Relaxed crystal structures

Mo5Mn6Si8 (Pnma), relaxed in r2SCAN:
{"group": "Pnma", "cell": {"a": 13.021, "b": 4.859, "c": 15.631}, "sites": [["Mo", "4c", 0.0474, 0.25, 0.0948], ["Mo", "4c", 0.1334, 0.25, 0.5415], ["Mo", "4c", 0.2533, 0.25, 0.9733], ["Mo", "4c", 0.3755, 0.25, 0.4975], ["Mo", "4c", 0.4306, 0.25, 0.6986], ["Mn", "4c", 0.1871, 0.25, 0.2492], ["Mn", "4c", 0.367, 0.25, 0.1505], ["Mn", "8d", 0.0605, 0.4998, 0.3782], ["Mn", "8d", 0.1355, 0.5025, 0.8245], ["Si", "4c", 0.0015, 0.25, 0.2497], ["Si", "4c", 0.0527, 0.25, 0.9357], ["Si", "4c", 0.0852, 0.25, 0.6974], ["Si", "4c", 0.2253, 0.25, 0.3973], ["Si", "4c", 0.2917, 0.25, 0.8084], ["Si", "4c", 0.4496, 0.25, 0.0146], ["Si", "8d", 0.2178, 0.5047, 0.1197]]}

W4MnSi3 (I4/mcm), relaxed in r2SCAN:
{"group": "I4/mcm", "cell": {"a": 9.588, "c": 4.813}, "sites": [["Mn", "4b", 0, 0.5, 0.25], ["W", "16k", 0.0789, 0.2252, 0], ["Si", "4a", 0, 0, 0.25], ["Si", "8h", 0.1602, 0.6602, 0]]}

MnRuSi (P-62m), relaxed in r2SCAN:
{"group": "P-62m", "cell": {"a": 6.655, "c": 3.155}, "sites": [["Mn", "3g", 0.6051, 0, 0.5], ["Ru", "3f", 0.2673, 0, 0], ["Si", "2c", "1/3", "2/3", 0], ["Si", "1b", 0, 0, 0.5]]}

MnRhSi (P-62m), relaxed in r2SCAN:
{"group": "P-62m", "cell": {"a": 6.361, "c": 3.546}, "sites": [["Mn", "3g", 0.5929, 0, 0.5], ["Rh", "3f", 0.2576, 0, 0], ["Si", "2c", "1/3", "2/3", 0], ["Si", "1b", 0, 0, 0.5]]}

Mn3RuIr2Si3 (Amm2), relaxed in r2SCAN:
{"group": "Amm2", "cell": {"a": 3.48, "b": 11.123, "c": 6.467}, "sites": [["Mn", "2b", 0.5, 0, 0.594], ["Mn", "4e", 0.5, 0.2994, 0.7042], ["Ir", "4d", 0, 0.1304, 0.869], ["Ru", "2a", 0, 0, 0.2594], ["Si", "4d", 0, 0.3336, 0.0002], ["Si", "2b", 0.5, 0, -0.0012]]}

MnPtSi (P-62m), relaxed in r2SCAN:
{"group": "P-62m", "cell": {"a": 6.368, "c": 3.713}, "sites": [["Mn", "3g", 0.5886, 0, 0.5], ["Pt", "3f", 0.2602, 0, 0], ["Si", "2c", "1/3", "2/3", 0], ["Si", "1b", 0, 0, 0.5]]}

Sc2TiMn3Si3 (Amm2), relaxed in r2SCAN:
{"group": "Amm2", "cell": {"a": 3.813, "b": 11.352, "c": 6.533}, "sites": [["Ti", "2b", 0.5, 0, 0.582], ["Sc", "4e", 0.5, 0.2892, 0.7105], ["Mn", "4d", 0, 0.12, 0.8744], ["Mn", "2a", 0, 0, 0.2424], ["Si", "4d", 0, 0.3404, 0.0008], ["Si", "2b", 0.5, 0, 0.9914]]}

MnRhSi (Pnma), relaxed in r2SCAN:
{"group": "Pnma", "cell": {"a": 6.094, "b": 3.817, "c": 7.176}, "sites": [["Mn", "4c", 0.027, 0.25, 0.1808], ["Rh", "4c", 0.1611, 0.25, 0.5639], ["Si", "4c", 0.7736, 0.25, 0.6229]]}
